Relaxed structures: R-3c Al2O3(0001) on R-3m Sr3V2O8(0001)

4 cells of Al2O3(0001) on 3 of Sr3V2O8(0001), with [1-210] along [10-10]; the film is strained by +1.7% and +1.7% in the plane and −0.7% along its normal. The learned potential PET-MAD placed the film on the substrate, for up to three pairs of terminations. DFT then relaxed up to 6 Å on each side of the interface, with the rest of the substrate held and the rest of the film rigid, and the same atoms of each slab alone.

The interface (64 Al, 168 O, 27 Sr and 18 V atoms), relaxed in r2SCAN+rVV10:
277
Lattice="0 9.6626 0 -8.3681 -4.8313 0 0 0 50.4" pbc="T T F"
Sr -5.675 0.011 7.289
Sr -0.097 0.011 7.289
Sr -2.886 4.842 7.289
O -3.163 0.122 7.53
O -5.952 4.954 7.53
O -0.373 4.954 7.53
O -6.923 2.178 7.718
O -1.344 2.178 7.718
O -4.133 7.01 7.718
O -6.857 -2.105 7.918
O -4.067 2.726 7.918
O -1.278 7.558 7.918
V -5.629 -3.225 8.302
V -2.84 1.606 8.302
V -0.05 6.438 8.302
O -5.387 -0.157 9.569
O -8.177 4.674 9.569
O -2.598 4.674 9.569
Sr -2.954 -1.417 9.707
Sr -5.744 3.414 9.707
Sr -0.165 3.414 9.707
O -8.273 1.289 9.975
O -2.694 1.289 9.975
O -5.483 6.12 9.975
V -5.585 0.002 11.247
V -0.006 0.002 11.247
V -2.795 4.833 11.247
O -5.649 1.635 11.742
O -0.07 1.635 11.742
O -2.86 6.466 11.742
O -6.971 -0.84 11.779
O -4.181 3.991 11.779
O -1.392 8.823 11.779
O -4.212 -0.753 11.914
O -7.001 4.078 11.914
O -1.423 4.078 11.914
Sr -5.579 -3.221 12.387
Sr -2.789 1.61 12.387
Sr 0 6.442 12.387
Sr -2.789 -1.61 13.807
Sr -5.579 3.221 13.807
Sr 0 3.221 13.807
O -6.973 -4.026 14.405
O -5.579 -1.611 14.405
O -6.974 0.806 14.405
O -4.183 0.806 14.405
O -1.395 0.806 14.405
O -2.789 3.22 14.405
O -4.185 5.637 14.405
O -1.394 5.637 14.405
O 0 8.051 14.405
V -5.579 0 14.99
V 0 0 14.99
V -2.789 4.831 14.99
O -2.789 -1.61 16.217
O -5.579 3.221 16.217
O 0 3.221 16.217
Sr -5.579 -3.221 16.453
Sr -2.789 1.61 16.453
Sr 0 6.442 16.453
O -5.579 0 16.688
O 0 0 16.688
O -2.789 4.831 16.688
V -2.789 -1.61 17.915
V -5.579 3.221 17.915
V 0 3.221 17.915
O -6.973 -2.416 18.5
O -4.185 -2.416 18.5
O -2.789 0.001 18.5
O -6.974 2.415 18.5
O -4.183 2.415 18.5
O -1.395 2.415 18.5
O -5.579 4.832 18.5
O 0 4.832 18.5
O -1.394 7.247 18.5
Sr -5.579 0 19.098
Sr 0 0 19.098
Sr -2.789 4.831 19.098
Sr -5.579 -3.221 20.518
Sr -2.789 1.61 20.518
Sr 0 6.442 20.518
O -7.021 -0.768 21.043
O -1.375 8.775 21.027
O -8.306 -3.226 21.128
O -4.137 -0.716 21.135
O -5.604 1.609 21.066
O -1.407 3.976 21.059
O -6.965 4.053 21.134
O -2.871 6.446 21.093
O -4.159 4.008 21.219
V -5.592 3.199 21.696
V 0 3.224 21.67
V -2.783 8.053 21.669
O -5.569 -2.637 22.919
O -2.322 1.411 22.934
O -0.247 6.266 22.971
Sr -0.145 -0.076 23.116
Sr -5.723 -0.012 23.104
Sr -2.584 4.879 23.15
O -5.684 3.055 23.363
O -0.01 3.362 23.366
O -2.614 8.041 23.36
V -5.595 -3.149 24.535
V -2.755 1.565 24.57
V -8.367 1.602 24.654
O -6.989 -4.002 24.881
O -4.164 0.738 24.897
O -4.242 5.596 24.879
O -2.884 3.179 24.988
O -6.973 0.813 25.113
O -8.297 3.211 25.07
O -5.579 -1.712 25.61
O -1.476 0.829 25.598
O -1.356 5.679 25.579
Sr -2.83 -1.605 25.717
Sr -5.555 3.271 25.738
Sr -8.364 -1.642 25.763
Al -5.583 -1.641 27.402
Al -1.424 0.78 27.393
Al -1.416 5.634 27.38
O -7.08 -0.865 27.898
O -4.132 -0.794 27.893
O -0.002 1.685 27.894
O -1.337 3.948 27.884
O -2.873 6.469 27.883
O -1.424 8.762 27.886
O -5.554 1.566 27.951
O -2.862 1.58 27.973
O -7.03 3.986 27.951
O -4.201 4.053 27.951
O -5.56 6.374 27.975
O -0.005 6.473 27.973
Al -7.02 -4.03 28.728
Al -6.992 0.753 28.717
Al -5.598 3.198 28.67
Al -2.776 3.218 28.72
Al -2.806 8.032 28.862
Al -4.196 0.749 28.985
Al -4.171 5.64 28.986
Al -0.054 8.045 28.979
Al -0.017 3.202 29.109
O -8.291 -4.784 30.043
O -5.703 0.029 30.044
O -6.906 2.359 30.006
O -4.211 2.49 30.008
O -2.795 4.695 30.041
O -5.67 4.756 30.009
O -7.002 -2.583 30.075
O -2.836 -0.141 30.074
O -8.254 0.044 30.073
O -1.533 2.48 30.072
O -4.082 7.263 30.073
O -1.504 7.313 30.072
Al -5.584 -1.64 30.881
Al -1.428 0.779 30.88
Al -1.409 5.633 30.879
Al -5.596 3.201 31.082
Al -7.026 -4.03 31.372
Al -6.987 0.746 31.368
Al -2.776 3.223 31.37
Al -2.807 8.032 31.415
O -5.595 -3.105 32.225
O -6.874 -0.893 32.226
O -4.319 -0.892 32.226
O -1.411 -0.69 32.225
O -2.69 1.522 32.226
O -0.135 1.524 32.226
O -5.595 1.726 32.225
O -6.874 3.938 32.226
O -4.319 3.939 32.226
O -1.411 4.142 32.225
O -2.69 6.354 32.226
O -0.135 6.355 32.226
Al -4.202 0.785 33.047
Al -0.018 3.201 33.047
Al -4.202 5.616 33.047
Al -0.018 8.032 33.047
Al -5.596 -1.631 33.548
Al -1.412 0.785 33.548
Al -5.596 3.201 33.548
Al -1.412 5.616 33.548
O -7.107 -2.369 34.369
O -5.479 0.048 34.368
O -2.923 0.047 34.369
O -4.202 2.26 34.369
O -7.107 2.463 34.369
O -1.294 2.463 34.368
O -0.018 4.676 34.369
O -5.479 4.879 34.368
O -2.923 4.878 34.369
O -4.202 7.091 34.369
O -1.294 7.295 34.368
O -0.018 9.507 34.369
Al -6.99 0.784 35.19
Al -2.806 3.2 35.19
Al -6.99 5.616 35.19
Al -2.806 8.031 35.19
Al -4.201 0.785 35.691
Al -0.017 3.2 35.691
Al -4.201 5.616 35.691
Al -0.017 8.032 35.691
O -8.269 -3.309 36.513
O -4.085 -0.893 36.513
O -6.99 -0.69 36.511
O -8.269 1.522 36.513
O -5.714 1.524 36.512
O -2.806 1.726 36.511
O -4.085 3.938 36.513
O -1.53 3.939 36.512
O -6.99 4.142 36.511
O -5.714 6.355 36.512
O -2.806 6.557 36.511
O -1.53 8.771 36.512
Al -5.596 -1.631 37.333
Al -1.412 0.785 37.333
Al -5.596 3.201 37.333
Al -1.412 5.616 37.333
Al -6.991 0.785 37.834
Al -2.807 3.201 37.834
Al -6.991 5.616 37.834
Al -2.807 8.032 37.834
O -6.873 -2.368 38.654
O -4.318 -2.369 38.655
O -5.597 -0.156 38.655
O -2.689 0.048 38.654
O -0.134 0.047 38.655
O -1.413 2.26 38.655
O -6.873 2.463 38.654
O -4.318 2.463 38.655
O -5.597 4.676 38.655
O -2.689 4.879 38.654
O -0.134 4.879 38.655
O -1.413 7.091 38.655
Al -4.201 0.784 39.484
Al -0.017 3.2 39.484
Al -4.201 5.615 39.484
Al -0.017 8.031 39.484
Al -5.596 -1.63 39.95
Al -1.412 0.785 39.95
Al -5.596 3.201 39.95
Al -1.412 5.617 39.95
O -7.084 -0.885 40.818
O -4.207 -0.714 40.819
O -5.498 1.541 40.818
O -2.9 1.53 40.818
O -0.023 1.702 40.819
O -7.084 3.946 40.818
O -1.315 3.957 40.818
O -4.207 4.117 40.819
O -5.498 6.373 40.818
O -2.9 6.362 40.818
O -0.023 6.533 40.819
O -1.315 8.788 40.818
Al -6.992 0.786 41.814
Al -2.808 3.201 41.814
Al -6.992 5.617 41.814
Al -2.808 8.033 41.814
Al -4.202 0.786 42.087
Al -0.018 3.201 42.087
Al -4.202 5.617 42.087
Al -0.018 8.033 42.087
O -7.044 -2.513 42.941
O -2.86 -0.098 42.941
O -8.293 -0.027 42.94
O -5.637 0.064 42.939
O -7.044 2.318 42.941
O -4.109 2.389 42.94
O -1.453 2.48 42.939
O -2.86 4.734 42.941
O -8.293 4.804 42.94
O -5.637 4.896 42.939
O -4.109 7.22 42.94
O -1.453 7.311 42.939
Al -5.597 -1.63 43.096
Al -1.413 0.786 43.096
Al -5.597 3.201 43.096
Al -1.413 5.617 43.096

The strained slab of R-3c Al2O3(0001) alone (64 Al and 96 O atoms), relaxed in r2SCAN+rVV10:
160
Lattice="0 9.6626 0 -8.3681 -4.8313 0 0 0 28.8" pbc="T T F"
Al -5.597 -1.634 6.795
Al -1.413 0.782 6.795
Al -5.597 3.198 6.795
Al -1.413 5.614 6.795
O -8.332 -3.166 6.896
O -7.087 -0.82 6.896
O -4.148 -0.751 6.896
O -5.556 1.501 6.896
O -2.903 1.596 6.897
O -8.332 1.665 6.897
O -1.372 3.917 6.897
O -7.086 4.011 6.896
O -4.148 4.081 6.896
O -5.557 6.332 6.897
O -2.902 6.427 6.897
O -1.373 8.749 6.897
Al -6.992 0.782 7.743
Al -2.808 3.198 7.743
Al -6.992 5.613 7.743
Al -2.808 8.029 7.743
Al -4.202 0.782 8.016
Al -0.018 3.198 8.016
Al -4.202 5.613 8.016
Al -0.018 8.029 8.016
O -6.985 -2.55 9.02
O -2.8 -0.134 9.02
O -8.294 0.039 9.02
O -5.697 0.026 9.02
O -6.985 2.282 9.02
O -1.513 2.442 9.02
O -4.109 2.455 9.019
O -2.8 4.697 9.02
O -8.294 4.87 9.02
O -5.697 4.857 9.02
O -4.11 7.286 9.02
O -1.513 7.273 9.02
Al -5.597 -1.634 9.893
Al -1.413 0.782 9.893
Al -5.597 3.198 9.893
Al -1.413 5.614 9.893
Al -6.992 0.782 10.35
Al -2.808 3.198 10.35
Al -6.992 5.614 10.35
Al -2.808 8.029 10.35
O -5.596 -3.108 11.185
O -6.875 -0.896 11.187
O -4.32 -0.895 11.186
O -1.412 -0.693 11.185
O -2.691 1.519 11.187
O -0.136 1.521 11.186
O -5.596 1.723 11.185
O -6.875 3.935 11.187
O -4.32 3.936 11.186
O -1.412 4.139 11.185
O -2.691 6.351 11.187
O -0.136 6.352 11.186
Al -4.202 0.782 12.007
Al -0.018 3.198 12.007
Al -4.202 5.613 12.007
Al -0.018 8.029 12.007
Al -5.597 -1.634 12.508
Al -1.413 0.782 12.508
Al -5.597 3.198 12.508
Al -1.413 5.613 12.508
O -7.108 -2.372 13.329
O -5.479 0.045 13.328
O -2.924 0.044 13.329
O -4.203 2.257 13.329
O -7.108 2.46 13.329
O -1.295 2.46 13.328
O -0.019 4.673 13.329
O -5.479 4.876 13.328
O -2.924 4.875 13.329
O -4.203 7.088 13.329
O -1.295 7.292 13.328
O -0.019 9.504 13.329
Al -6.991 0.781 14.15
Al -2.807 3.197 14.15
Al -6.991 5.613 14.15
Al -2.807 8.028 14.15
Al -4.202 0.782 14.652
Al -0.018 3.197 14.652
Al -4.202 5.613 14.652
Al -0.018 8.029 14.652
O -8.269 -3.312 15.473
O -4.085 -0.896 15.473
O -6.991 -0.693 15.471
O -8.269 1.519 15.473
O -5.715 1.521 15.472
O -2.807 1.723 15.471
O -4.085 3.935 15.473
O -1.53 3.936 15.472
O -6.991 4.139 15.471
O -5.715 6.352 15.472
O -2.807 6.554 15.471
O -1.53 8.768 15.472
Al -5.597 -1.634 16.293
Al -1.413 0.782 16.293
Al -5.597 3.198 16.293
Al -1.413 5.613 16.293
Al -6.992 0.782 16.794
Al -2.808 3.198 16.794
Al -6.992 5.613 16.794
Al -2.808 8.029 16.794
O -6.874 -2.371 17.614
O -4.319 -2.372 17.616
O -5.598 -0.159 17.615
O -2.69 0.045 17.614
O -0.135 0.044 17.616
O -1.413 2.257 17.615
O -6.874 2.46 17.614
O -4.319 2.46 17.616
O -5.598 4.673 17.615
O -2.69 4.876 17.614
O -0.135 4.876 17.616
O -1.413 7.088 17.615
Al -4.202 0.781 18.445
Al -0.018 3.197 18.445
Al -4.202 5.612 18.445
Al -0.018 8.028 18.445
Al -5.596 -1.633 18.911
Al -1.412 0.782 18.911
Al -5.596 3.198 18.911
Al -1.412 5.614 18.911
O -7.085 -0.888 19.778
O -4.208 -0.717 19.779
O -5.499 1.538 19.779
O -2.901 1.527 19.778
O -0.024 1.699 19.779
O -7.085 3.943 19.778
O -1.315 3.954 19.779
O -4.208 4.114 19.779
O -5.499 6.37 19.779
O -2.901 6.359 19.778
O -0.024 6.53 19.779
O -1.315 8.785 19.779
Al -6.992 0.783 20.774
Al -2.808 3.198 20.774
Al -6.992 5.614 20.774
Al -2.808 8.03 20.774
Al -4.203 0.783 21.047
Al -0.019 3.198 21.047
Al -4.203 5.614 21.047
Al -0.019 8.03 21.047
O -7.045 -2.516 21.902
O -2.861 -0.101 21.902
O -8.294 -0.03 21.9
O -5.638 0.061 21.899
O -7.045 2.315 21.902
O -4.11 2.386 21.9
O -1.454 2.477 21.899
O -2.861 4.731 21.902
O -8.294 4.801 21.9
O -5.638 4.892 21.899
O -4.11 7.217 21.9
O -1.454 7.308 21.899
Al -5.598 -1.633 22.057
Al -1.414 0.783 22.057
Al -5.598 3.198 22.057
Al -1.414 5.614 22.057
